Relaxed structures from a DFT study of interstitial O in a stack of amorphous HfO2 between TiN(111) electrodes with 5.2 more O per nm²

They can include metastable forms and reference structures, such as a clean host or a free molecule. Learned potentials proposed many of the starting structures, and made any amorphous part.

A periodic cell (Hf53N45O119Ti60), relaxed in r2SCAN:
277
Lattice="10.79 0 0 0.415 10.782 0 -0.3295 0.1799 26.0816" pbc="T T T"
Ti 8.111 1.736 0.029
Ti 6.799 6.751 0.049
Ti 4.819 8.929 0.04
Ti 7.693 9.705 0.03
Ti 5.983 3.903 0.063
N 8.555 0.063 1.119
N 0.624 0.775 1.122
N 3.505 1.487 1.098
N 6.423 2.2 1.113
N 9.339 2.948 1.131
N 1.436 3.666 1.078
N 4.315 4.397 1.079
N 7.279 5.076 1.125
N 10.171 5.815 1.124
N 2.291 6.545 1.081
N 8.084 7.98 1.117
N 10.99 8.681 1.071
N 3.112 9.439 1.078
N 6.045 10.142 1.143
N 5.18 7.263 1.156
Ti 6.848 0.551 2.323
Ti 9.762 1.25 2.291
Ti 1.858 1.972 2.291
Ti 4.775 2.695 2.294
Ti 7.67 3.414 2.31
Ti 10.587 4.151 2.308
Ti 2.697 4.864 2.272
Ti 5.588 5.581 2.3
Ti 8.512 6.29 2.312
Ti 0.623 7.022 2.264
Ti 3.531 7.724 2.291
Ti 6.448 8.449 2.331
Ti 9.357 9.171 2.316
Ti 1.461 9.898 2.297
Ti 4.364 10.615 2.295
N 3.11 3.172 3.542
N 1.043 5.333 3.546
N 3.945 6.062 3.547
N 1.875 8.215 3.545
N 2.294 0.306 3.556
N 5.194 1.016 3.569
N 8.111 1.731 3.569
N 0.223 2.455 3.557
N 6.027 3.892 3.551
N 8.943 4.612 3.566
N 6.868 6.78 3.569
N 9.763 7.492 3.563
N 4.783 8.946 3.562
N 7.697 9.646 3.584
N 10.599 10.363 3.569
Ti 8.529 0.06 4.85
Ti 0.641 0.774 4.823
Ti 3.541 1.486 4.838
Ti 6.458 2.208 4.811
Ti 9.36 2.93 4.832
Ti 1.47 3.637 4.833
Ti 4.366 4.383 4.77
Ti 7.306 5.111 4.818
Ti 10.178 5.82 4.827
Ti 2.288 6.526 4.791
Ti 5.212 7.268 4.826
Ti 11.019 8.681 4.84
Ti 3.139 9.415 4.825
Ti 8.112 7.967 4.858
Ti 6.036 10.127 4.864
N 6.866 0.533 6.035
N 9.767 1.265 6.03
N 1.894 1.975 6.046
N 4.777 2.678 5.986
N 7.709 3.418 5.99
N 10.611 4.11 6.033
N 2.706 4.838 5.953
N 5.651 5.594 5.955
N 0.643 7.007 5.986
N 3.561 7.723 6.009
N 9.372 9.173 6.034
N 1.461 9.872 6.022
N 8.545 6.292 6.068
N 6.455 8.465 6.063
N 4.382 10.615 6.054
Ti 5.998 3.877 6.992
Ti 2.279 0.261 7.148
Ti 1.088 5.352 7.087
Ti 3.981 5.966 7.056
Ti 9.83 7.521 7.143
Ti 1.905 8.173 7.118
Ti 5.249 1.029 7.199
Ti 8.077 1.753 7.161
Ti 0.233 2.403 7.193
Ti 3.155 3.226 7.157
Ti 8.974 4.563 7.165
Ti 6.852 6.791 7.16
Ti 4.776 8.952 7.191
Ti 7.736 9.664 7.191
Ti 10.587 10.395 7.189
O 6.401 2.421 8.331
O 5.11 7.196 8.306
O 3.515 1.496 8.397
O 9.324 2.812 8.36
O 1.482 3.739 8.364
O 4.554 4.405 8.37
O 2.413 6.39 8.406
O 0.278 8.699 8.416
O 3.018 9.374 8.37
O 8.637 0.224 8.503
O 0.689 0.648 8.54
O 10.218 5.699 8.474
O 8.127 7.955 8.499
O 6.16 10.09 8.482
O 7.431 5.253 8.616
Hf 6.226 4.044 9.825
Hf 8.833 6.577 9.891
Hf 3.835 6.9 9.874
Hf 1.402 9.711 9.85
Hf 0.909 4.712 10.053
Hf 9.19 1.651 10.153
Hf 3.322 1.441 10.326
Hf 6.958 9.6 10.343
O 7.523 2.755 10.624
O 10.428 3.346 10.579
O 2.339 7.985 10.556
O 5.231 8.311 10.715
O 4.806 2.803 10.794
O 10.651 6.417 10.809
O 5.012 5.481 10.852
O 3.005 10.477 10.9
O 4.993 0.348 11.019
O 7.73 0.345 11.034
O 2.182 3.016 11.06
O 8.336 8.203 11.1
O -0.015 0.866 11.337
O 7.862 5.478 11.33
O 2.442 5.587 11.274
O 0.419 9.134 11.57
Hf 6.341 1.682 11.96
Hf 3.758 4.077 12.146
Hf 1.169 7.231 12.17
Hf 4.48 9.508 12.205
Hf 0.546 2.666 12.485
Hf 6.208 6.05 12.517
O 6.676 9.638 12.484
O 9.129 2.505 12.608
O 0.054 4.621 12.797
O 2.006 1.125 12.977
Hf 8.832 4.513 13.035
O 2.561 8.838 12.95
Hf 8.517 8.839 13.097
Hf 1.011 10.413 13.099
O 4.588 2.462 13.358
O 10.355 7.667 13.489
O 4.715 5.16 13.556
O 4.878 7.844 13.558
O 9.758 10.416 13.631
O 7.439 7.211 13.699
O 2.403 3.671 13.756
O 4.499 10.687 13.879
O 6.782 1.385 14
O 1.911 6.595 14.146
O 0.089 1.655 14.32
Hf 6.094 3.672 14.443
Hf 8.923 1.467 14.456
Hf 3.021 1.808 14.614
O 8.212 3.431 14.693
O 9.282 5.588 14.828
Hf 3.186 8.198 14.821
O 7.638 9.493 14.986
O 1.799 9.847 15.062
Hf 6 10.823 15.168
Hf 10.821 6.748 15.328
Hf 6.181 7.418 15.317
Hf 2.83 4.871 15.477
O 6.537 5.471 15.666
O 4.546 3.82 15.777
O 4.128 6.644 15.783
O 5.052 9.074 15.869
O 10.16 8.538 16.136
O 4.197 1.061 16.202
O 2.261 2.755 16.278
O 0.969 5.107 16.258
Hf 8.444 4.616 16.444
O 8.63 1.004 16.455
O 1.772 7.534 16.493
O 6.918 3.185 16.747
Hf 1.167 9.435 16.943
Hf 8.64 9.712 16.86
O 7.198 8.077 17.047
O 9.856 3.343 17.253
O 6.784 10.743 17.288
O 9.74 6.09 17.386
Hf 5.397 4.694 17.541
O 1.545 0.467 17.61
O 3.282 5.04 17.593
O 3.324 9.041 17.708
O 10.386 10.352 17.878
Hf 10.502 1.55 18.017
Hf 3.144 1.882 18.014
O 7.316 5.358 17.974
Hf 5.389 9.19 17.989
Hf 2.991 6.989 18.142
Hf 7.086 1.808 18.224
Hf 0.392 4.724 18.224
O 5.128 2.757 18.304
O 5.067 7.053 18.263
Hf 8.263 7.025 18.584
O 8.586 9.109 18.861
O 1.042 2.829 18.958
O 1.15 8.691 18.954
O 4.533 10.82 19.002
O 8.961 1.634 19.294
O 1.546 6.001 19.34
Hf 2.615 10.133 19.504
O 7.206 3.365 19.757
O 9.834 4.653 19.844
O 5.083 4.999 19.755
O 6.229 1.081 19.921
O 5.935 8.819 19.945
Hf 10.284 9.438 19.929
O 0.452 0.353 20.042
O 3.361 2.713 19.96
O 3.396 7.805 20.096
O 7.479 6.582 20.327
Hf 5.288 3.039 20.44
Hf 5.339 6.821 20.535
Hf 1.757 1.903 20.846
Hf 8.86 3.124 20.83
Hf 5.521 10.588 20.974
Hf 9.478 6.317 21.151
Hf 1.933 6.788 21.217
O 0.074 7.835 21.18
O 3.201 10.804 21.461
O -0.077 2.605 21.842
O 4.911 1.587 22.03
O 3.668 6.026 21.955
O 10.113 10.187 22.01
O 8.528 4.701 22.171
O 0.619 5.495 22.156
O 7.313 10.244 22.204
O 7.801 2.074 22.358
O 2.54 3.324 22.414
O 5.652 4.037 22.404
O 6.206 6.801 22.457
O 1.904 8.365 22.548
O 5.028 9.141 22.489
O 8.851 7.646 22.618
Hf 7.021 8.502 23.133
Hf 8.495 0.403 23.222
Hf 10.724 8.551 23.231
Hf 0.72 3.775 23.291
Hf 3.814 4.621 23.345
Hf 7.116 5.271 23.432
Hf 3.303 9.549 23.353
Hf 6.008 2.234 23.514
O 9.019 9.437 24.523
O 1.112 9.935 24.584
O 6.669 0.7 24.691
O 4.44 2.938 24.706
O 7.224 3.604 24.723
O 2.283 4.99 24.653
O 5.238 5.601 24.708
O 9.393 1.394 24.783
O 1.412 2.298 24.759
O 10.241 4.297 24.811
O 8.041 6.432 24.817
O 0.226 7.251 24.778
O 3.313 8.044 24.8
O 3.998 10.788 24.809
O 6.198 8.629 24.926
Ti 1.889 0.548 25.983
Ti 2.745 3.31 26.049
Ti 0.68 5.573 26.023
Ti 3.626 6.332 26.029
Ti 1.562 8.406 26.032
Ti 10.334 10.552 26.033
Ti 4.821 1.176 26.061
Ti -0.15 2.596 26.056
Ti 8.649 4.792 26.078
Ti 9.384 7.609 26.055

A periodic cell (Hf53N45O118Ti60), relaxed in r2SCAN:
276
Lattice="10.79 0 0 0.415 10.782 0 -0.3295 0.1799 26.0816" pbc="T T T"
Ti 8.109 1.735 0.03
Ti 4.816 8.931 0.039
Ti 7.689 9.704 0.03
Ti 5.982 3.905 0.064
Ti 6.796 6.75 0.051
N 8.553 0.061 1.119
N 0.62 0.775 1.122
N 3.502 1.486 1.098
N 6.419 2.198 1.111
N 9.336 2.946 1.132
N 1.434 3.665 1.079
N 4.31 4.395 1.078
N 7.277 5.075 1.125
N 10.167 5.814 1.123
N 2.287 6.546 1.081
N 8.081 7.979 1.115
N 10.988 8.681 1.072
N 3.109 9.438 1.078
N 6.042 10.142 1.145
N 5.176 7.261 1.155
Ti 6.847 0.549 2.323
Ti 9.759 1.249 2.292
Ti 1.855 1.972 2.292
Ti 4.771 2.694 2.294
Ti 7.665 3.414 2.309
Ti 10.583 4.148 2.305
Ti 2.692 4.866 2.273
Ti 5.584 5.576 2.299
Ti 8.508 6.289 2.31
Ti 0.621 7.022 2.265
Ti 3.527 7.724 2.293
Ti 6.442 8.447 2.329
Ti 9.354 9.17 2.317
Ti 1.457 9.896 2.295
Ti 4.361 10.614 2.295
N 3.105 3.17 3.54
N 1.04 5.333 3.549
N 3.94 6.062 3.547
N 1.87 8.215 3.546
N 2.29 0.305 3.558
N 5.19 1.015 3.568
N 8.109 1.729 3.569
N 0.22 2.453 3.557
N 6.023 3.891 3.552
N 8.941 4.608 3.566
N 6.862 6.78 3.569
N 9.76 7.491 3.561
N 4.778 8.945 3.563
N 7.693 9.645 3.584
N 10.596 10.361 3.569
Ti 0.637 0.766 4.821
Ti 3.537 1.486 4.844
Ti 6.448 2.202 4.805
Ti 9.359 2.922 4.83
Ti 1.466 3.639 4.834
Ti 4.36 4.376 4.765
Ti 7.309 5.118 4.813
Ti 10.177 5.822 4.815
Ti 2.283 6.526 4.797
Ti 5.202 7.268 4.82
Ti 11.015 8.683 4.844
Ti 3.127 9.414 4.822
Ti 8.521 0.055 4.852
Ti 8.114 7.971 4.851
Ti 6.035 10.125 4.864
N 6.862 0.531 6.034
N 9.771 1.258 6.029
N 1.889 1.978 6.047
N 4.771 2.675 5.981
N 7.706 3.417 5.989
N 10.608 4.107 6.034
N 2.701 4.838 5.954
N 5.644 5.593 5.955
N 8.536 6.284 6.042
N 0.634 7.017 6.006
N 3.553 7.726 6.004
N 1.458 9.872 6.024
N 6.447 8.465 6.063
N 9.376 9.166 6.055
N 4.38 10.614 6.058
Ti 5.989 3.87 6.984
Ti 2.27 0.26 7.149
Ti 1.078 5.357 7.093
Ti 3.97 5.974 7.056
Ti 9.773 7.469 7.123
Ti 1.916 8.184 7.125
Ti 5.256 1.035 7.197
Ti 8.083 1.742 7.157
Ti 0.232 2.387 7.2
Ti 3.158 3.234 7.156
Ti 8.976 4.577 7.164
Ti 6.861 6.795 7.157
Ti 4.747 8.945 7.191
Ti 7.734 9.66 7.195
Ti 10.588 10.411 7.189
O 6.397 2.422 8.331
O 5.103 7.196 8.303
O 3.516 1.501 8.392
O 9.322 2.808 8.356
O 1.483 3.742 8.364
O 4.556 4.401 8.367
O 2.418 6.387 8.409
O 3.022 9.378 8.384
O 8.63 0.22 8.51
O 0.678 0.654 8.549
O 10.21 5.693 8.476
O 8.114 7.952 8.499
O 6.163 10.094 8.481
O 7.433 5.258 8.616
Hf 6.23 4.046 9.812
Hf 8.84 6.583 9.891
Hf 3.836 6.903 9.877
Hf 1.436 9.74 9.865
Hf 9.194 1.65 10.15
Hf 0.918 4.706 10.057
Hf 3.341 1.456 10.319
Hf 6.96 9.607 10.339
O 2.318 7.984 10.535
O 7.529 2.76 10.619
O 10.435 3.339 10.579
O 5.225 8.319 10.711
O 4.817 2.811 10.798
O 5.021 5.484 10.849
O 10.655 6.404 10.815
O 3.024 10.486 10.882
O 7.736 0.347 11.041
O 5.005 0.356 11.022
O 2.191 3.021 11.059
O 8.335 8.208 11.098
O -0.004 0.865 11.339
O 7.877 5.483 11.339
O 2.451 5.593 11.277
O 0.417 9.137 11.554
Hf 6.352 1.69 11.963
Hf 3.766 4.083 12.149
Hf 1.17 7.235 12.162
Hf 4.496 9.514 12.213
Hf 0.553 2.66 12.484
Hf 6.22 6.051 12.514
O 6.676 9.635 12.484
O 9.131 2.501 12.608
O 0.06 4.612 12.802
O 2.567 8.841 12.937
O 2.011 1.118 12.977
Hf 8.839 4.511 13.035
Hf 8.517 8.842 13.096
Hf 1.007 10.411 13.1
O 4.595 2.467 13.358
O 10.359 7.673 13.486
O 4.726 5.165 13.555
O 4.881 7.851 13.558
O 9.758 10.416 13.629
O 7.442 7.213 13.702
O 2.41 3.671 13.756
O 4.505 10.695 13.883
O 6.787 1.384 14.002
O 1.912 6.598 14.142
O 0.093 1.648 14.317
Hf 6.1 3.677 14.444
Hf 8.925 1.467 14.458
Hf 3.028 1.809 14.612
O 8.218 3.431 14.695
O 9.286 5.589 14.827
Hf 3.185 8.194 14.814
O 7.641 9.495 14.986
O 1.799 9.838 15.057
Hf 6.006 10.827 15.175
Hf 10.825 6.75 15.326
Hf 6.181 7.419 15.318
Hf 2.832 4.87 15.479
O 6.541 5.473 15.669
O 4.55 3.823 15.778
O 4.13 6.645 15.779
O 5.055 9.076 15.87
O 10.163 8.538 16.135
O 4.2 1.064 16.205
O 2.266 2.758 16.276
O 0.97 5.108 16.258
Hf 8.448 4.618 16.445
O 8.633 1.003 16.455
O 1.775 7.533 16.493
O 6.922 3.186 16.748
Hf 1.171 9.434 16.943
Hf 8.644 9.712 16.86
O 7.201 8.078 17.046
O 9.86 3.342 17.254
O 6.787 10.743 17.29
O 9.742 6.091 17.387
Hf 5.401 4.695 17.544
O 1.548 0.468 17.607
O 3.285 5.041 17.593
O 3.326 9.041 17.709
O 10.389 10.351 17.877
Hf 10.505 1.549 18.019
Hf 3.146 1.883 18.015
O 7.32 5.357 17.977
Hf 5.39 9.19 17.989
Hf 2.993 6.99 18.144
Hf 7.089 1.809 18.226
Hf 0.394 4.724 18.225
O 5.13 2.758 18.305
O 5.069 7.053 18.262
Hf 8.264 7.026 18.586
O 8.587 9.11 18.861
O 1.046 2.83 18.957
O 1.153 8.69 18.954
O 4.536 10.821 19.002
O 8.963 1.634 19.295
O 1.548 6.001 19.34
Hf 2.618 10.134 19.504
O 7.208 3.365 19.758
O 9.836 4.652 19.844
O 5.085 5 19.757
O 6.231 1.082 19.923
O 5.937 8.819 19.945
Hf 10.286 9.437 19.929
O 0.454 0.354 20.04
O 3.364 2.714 19.961
O 3.398 7.804 20.097
O 7.481 6.582 20.329
Hf 5.29 3.039 20.442
Hf 5.341 6.822 20.537
Hf 1.76 1.904 20.847
Hf 8.862 3.124 20.832
Hf 5.522 10.588 20.975
Hf 9.479 6.317 21.15
Hf 1.935 6.788 21.218
O 0.076 7.835 21.18
O 3.202 10.804 21.46
O -0.076 2.604 21.842
O 4.912 1.587 22.03
O 3.668 6.026 21.957
O 10.113 10.186 22.009
O 8.529 4.7 22.172
O 0.62 5.495 22.156
O 7.313 10.243 22.204
O 7.8 2.074 22.359
O 2.54 3.324 22.415
O 5.652 4.036 22.406
O 6.207 6.801 22.459
O 1.904 8.366 22.548
O 5.029 9.139 22.488
O 8.852 7.644 22.618
Hf 7.023 8.502 23.135
Hf 8.494 0.402 23.222
Hf 10.724 8.551 23.231
Hf 0.719 3.775 23.292
Hf 3.813 4.621 23.347
Hf 7.117 5.27 23.432
Hf 3.305 9.546 23.353
Hf 6.007 2.234 23.516
O 9.015 9.436 24.522
O 1.108 9.934 24.585
O 6.666 0.698 24.692
O 4.439 2.938 24.708
O 7.222 3.604 24.724
O 2.28 4.99 24.653
O 5.236 5.6 24.71
O 9.391 1.393 24.784
O 1.41 2.297 24.758
O 10.238 4.296 24.81
O 8.038 6.432 24.819
O 0.224 7.251 24.778
O 3.31 8.042 24.8
O 3.996 10.789 24.807
O 6.195 8.627 24.926
Ti 1.886 0.548 25.983
Ti 0.677 5.571 26.022
Ti 3.623 6.332 26.03
Ti 1.557 8.404 26.032
Ti 10.329 10.551 26.034
Ti 4.816 1.171 26.062
Ti -0.152 2.595 26.055
Ti 2.74 3.308 26.05
Ti 8.647 4.789 26.079
Ti 9.384 7.611 26.055
